Relaxed structures: P-62m Pd2Si(11-21) on I4/m Ti5Te4(110)

2 cells of Pd2Si(11-21) on 4 of Ti5Te4(110), with [1-213] along [1-1-1]; the film is strained by +4.8% and −3.9% in the plane and −0.8% along its normal. The learned potential PET-MAD placed the film on the substrate, for up to three pairs of terminations. DFT then relaxed up to 6 Å on each side of the interface, with the rest of the substrate held and the rest of the film rigid, and the same atoms of each slab alone.

The interface (60 Pd, 30 Si, 32 Te and 40 Ti atoms), relaxed in r2SCAN+rVV10:
162
Lattice="-1.8688 7.1785 0 -13.0818 -7.1785 0 0 0 38.4" pbc="T T F"
Te -11.214 -1.585 7.038
Te -7.476 -1.585 7.038
Te -3.739 -1.585 7.038
Te -1.87 5.594 7.038
Ti -13.084 0.383 7.562
Ti -9.346 0.383 7.562
Ti -5.609 0.383 7.562
Ti -1.871 0.383 7.562
Te -13.083 -4.78 7.82
Te -9.345 -4.78 7.82
Te -7.476 2.398 7.82
Te -3.739 2.398 7.82
Ti -13.081 -2.29 9.011
Ti -9.343 -2.29 9.011
Ti -5.606 -2.29 9.011
Ti -3.737 4.888 9.011
Ti -11.214 -0.035 9.525
Ti -7.476 -0.035 9.525
Ti -3.738 -0.035 9.525
Ti -1.87 7.144 9.525
Ti -11.212 -4.959 9.895
Ti -9.343 2.22 9.895
Ti -5.606 2.22 9.895
Ti -1.868 2.22 9.895
Te -11.213 -2.454 11.071
Te -7.476 -2.454 11.071
Te -5.607 4.725 11.071
Te -1.869 4.724 11.071
Ti -13.082 -0.454 11.686
Ti -9.344 -0.454 11.686
Ti -5.606 -0.454 11.686
Ti -1.869 -0.454 11.686
Te -13.082 -5.589 11.887
Te -11.213 1.59 11.887
Te -7.475 1.59 11.887
Te -3.738 1.59 11.887
Te -13.082 -1.59 14.219
Te -9.344 -1.59 14.219
Te -5.606 -1.59 14.219
Te -3.738 5.589 14.219
Ti -13.082 -6.724 14.42
Ti -11.213 0.455 14.42
Ti -7.475 0.455 14.42
Ti -3.738 0.455 14.42
Te -11.243 -4.755 14.982
Te -9.329 2.435 15.033
Te -5.6 2.428 15.041
Te -1.865 2.419 15.076
Ti -11.307 -2.241 16.183
Ti -7.398 -2.192 16.178
Ti -5.636 4.972 16.22
Ti -1.82 4.975 16.262
Ti -13.109 -0.052 16.613
Ti -9.378 0.001 16.614
Ti -5.617 0.002 16.651
Ti -1.83 -0.029 16.665
Ti -9.415 -4.996 16.99
Ti -13.028 -4.906 17.067
Ti -3.758 2.209 17.084
Ti -7.437 2.33 17.064
Te -9.351 -2.487 18.06
Te -3.744 4.73 18.242
Te -5.622 -2.359 18.308
Te -13.052 -2.383 18.372
Ti -7.641 -0.457 18.814
Te -9.397 1.728 18.869
Te -11.141 -5.754 18.952
Ti -3.615 -0.447 19.025
Te -1.796 1.635 18.974
Ti -10.922 -0.578 19.103
Te -5.653 1.578 19.056
Ti -1.958 6.647 19.195
Pd -6.437 -1.88 21.006
Pd -3.621 5.079 20.987
Si -8.794 -1.07 21.062
Pd -13.101 -5.191 21.365
Pd -13.904 -2.548 21.378
Si -4.099 -1.006 21.414
Pd -12.691 0.4 21.435
Pd -9.984 1.04 21.403
Si -2.572 2.914 21.386
Si -10.869 -4.224 21.513
Pd -11.077 -1.838 21.506
Pd -7.233 0.816 21.495
Pd -4.569 1.49 21.536
Pd -6.086 3.772 21.66
Pd -8.704 -3.299 22.044
Si -8.308 2.911 22.044
Si -1.815 6.676 21.959
Pd -2.18 0.404 22.125
Si -12.605 -3.584 23.291
Si -11.018 -0.082 23.316
Si -5.946 -0.139 23.264
Si -4.422 3.472 23.307
Pd -8.494 -0.758 23.56
Pd -10.318 -5.093 23.659
Pd -3.754 -1.502 23.711
Pd -1.852 2.863 23.651
Pd -6.331 -2.537 23.822
Pd -13.215 -1.208 23.829
Pd -2.884 5.406 23.837
Pd -12.886 -6.11 23.947
Pd -6.727 2.186 23.943
Pd -9.466 1.855 23.96
Pd -10.763 -2.33 24.35
Pd -4.19 1.275 24.359
Si -8.571 -3.184 24.483
Si -2.024 0.337 24.513
Si -13.2 0.871 25.742
Si -8.2 0.87 25.727
Si -6.684 4.447 25.728
Si -1.671 4.48 25.713
Pd -12.58 -3.974 25.795
Pd -6.026 -0.41 25.752
Pd -10.799 0.144 25.78
Pd -4.249 3.753 25.767
Pd -9.834 -4.406 26.265
Pd -7.074 -3.876 26.308
Pd -8.572 -1.504 26.266
Pd -3.293 -0.817 26.265
Pd -0.534 -0.287 26.308
Pd -2.031 2.086 26.266
Si -10.793 -2.27 26.835
Pd -12.985 -1.342 26.77
Si -4.252 1.32 26.835
Pd -6.444 2.247 26.77
Si -13.436 -5.391 27.972
Si -6.895 -1.802 27.972
Si -10.312 1.793 27.969
Si -3.771 5.382 27.969
Pd -8.135 0.477 28.206
Pd -12.856 1.107 28.189
Pd -1.594 4.066 28.206
Pd -6.315 4.696 28.189
Pd -11.95 -3.516 28.575
Pd -9.204 -2.975 28.617
Pd -10.663 -0.566 28.569
Pd -5.409 0.074 28.575
Pd -2.663 0.615 28.617
Pd -4.122 3.023 28.569
Pd -8.555 3.17 29.007
Pd -2.015 6.759 29.007
Si -12.908 -1.345 29.2
Si -6.367 2.244 29.2
Pd -13.309 -5.116 30.426
Pd -6.768 -1.527 30.426
Pd -10.414 1.528 30.421
Pd -3.873 5.117 30.421
Si -10.768 -4.418 30.504
Si -9.185 -0.761 30.499
Si -4.228 -0.828 30.504
Si -2.644 2.829 30.499
Pd -14.201 -2.455 30.928
Pd -11.36 -2.003 30.866
Pd -12.984 0.365 30.927
Pd -7.66 1.134 30.928
Pd -4.819 1.587 30.866
Pd -6.443 3.955 30.927
Pd -8.92 -3.044 31.354
Pd -2.379 0.545 31.354
Si -8.671 3.239 31.415
Si -2.131 6.828 31.415

The strained slab of P-62m Pd2Si(11-21) alone (60 Pd and 30 Si atoms), relaxed in r2SCAN+rVV10:
90
Lattice="-1.8688 7.1785 0 -13.0818 -7.1785 0 0 0 24" pbc="T T F"
Si -10.688 -4.558 6.94
Si -4.147 -0.968 6.94
Si -9.073 -0.835 6.899
Si -2.533 2.754 6.899
Pd -13.069 -5.16 6.979
Pd -6.528 -1.571 6.979
Pd -10.259 1.31 6.962
Pd -3.718 4.899 6.962
Pd -11.266 -2.121 7.187
Pd -4.725 1.469 7.187
Pd -14.044 -2.596 7.314
Pd -12.792 0.229 7.26
Pd -7.503 0.994 7.314
Pd -6.251 3.818 7.26
Si -8.476 3.112 7.453
Si -1.935 6.701 7.453
Pd -8.791 -3.156 7.691
Pd -2.25 0.433 7.691
Si -10.924 -0.179 8.803
Si -4.383 3.41 8.803
Si -12.488 -3.659 8.856
Si -5.947 -0.069 8.856
Pd -10.243 -5.12 9.284
Pd -3.702 -1.53 9.284
Pd -8.436 -0.775 9.281
Pd -1.895 2.814 9.281
Pd -12.846 -6.146 9.535
Pd -6.305 -2.557 9.535
Pd -9.35 1.849 9.522
Pd -2.809 5.438 9.522
Pd -13.13 -1.252 9.634
Pd -6.589 2.338 9.634
Pd -10.687 -2.383 9.973
Pd -4.146 1.206 9.973
Si -8.524 -3.261 10.124
Si -1.983 0.328 10.124
Pd -10.814 0.12 11.294
Pd -4.274 3.709 11.294
Pd -12.568 -3.964 11.367
Pd -6.027 -0.375 11.367
Si -13.185 0.862 11.361
Si -8.2 0.863 11.363
Si -6.644 4.451 11.361
Si -1.659 4.452 11.363
Pd -9.807 -4.423 11.897
Pd -8.546 -1.52 11.899
Pd -3.266 -0.834 11.897
Pd -2.005 2.069 11.899
Pd -8.917 3.286 11.94
Pd -2.376 6.875 11.94
Pd -12.959 -1.359 12.402
Pd -6.418 2.231 12.402
Si -10.767 -2.286 12.467
Si -4.226 1.303 12.467
Si -13.41 -5.408 13.605
Si -6.869 -1.818 13.605
Si -10.285 1.776 13.602
Si -3.745 5.366 13.602
Pd -8.109 0.46 13.838
Pd -12.83 1.09 13.821
Pd -1.568 4.049 13.838
Pd -6.289 4.679 13.821
Pd -11.924 -3.532 14.208
Pd -9.178 -2.991 14.25
Pd -10.637 -0.583 14.202
Pd -5.383 0.057 14.208
Pd -2.637 0.598 14.25
Pd -4.096 3.007 14.202
Pd -8.529 3.154 14.639
Pd -1.989 6.743 14.639
Si -12.882 -1.362 14.832
Si -6.341 2.228 14.832
Pd -13.283 -5.133 16.059
Si -10.742 -4.434 16.137
Pd -6.742 -1.543 16.059
Si -9.159 -0.777 16.131
Si -4.202 -0.845 16.137
Pd -10.388 1.511 16.054
Si -2.618 2.812 16.131
Pd -3.847 5.1 16.054
Pd -11.334 -2.019 16.498
Pd -4.793 1.57 16.498
Pd -14.175 -2.472 16.561
Pd -12.958 0.349 16.559
Pd -7.634 1.117 16.561
Pd -6.417 3.938 16.559
Pd -8.894 -3.061 16.986
Pd -2.353 0.528 16.986
Si -8.645 3.222 17.048
Si -2.104 6.811 17.048
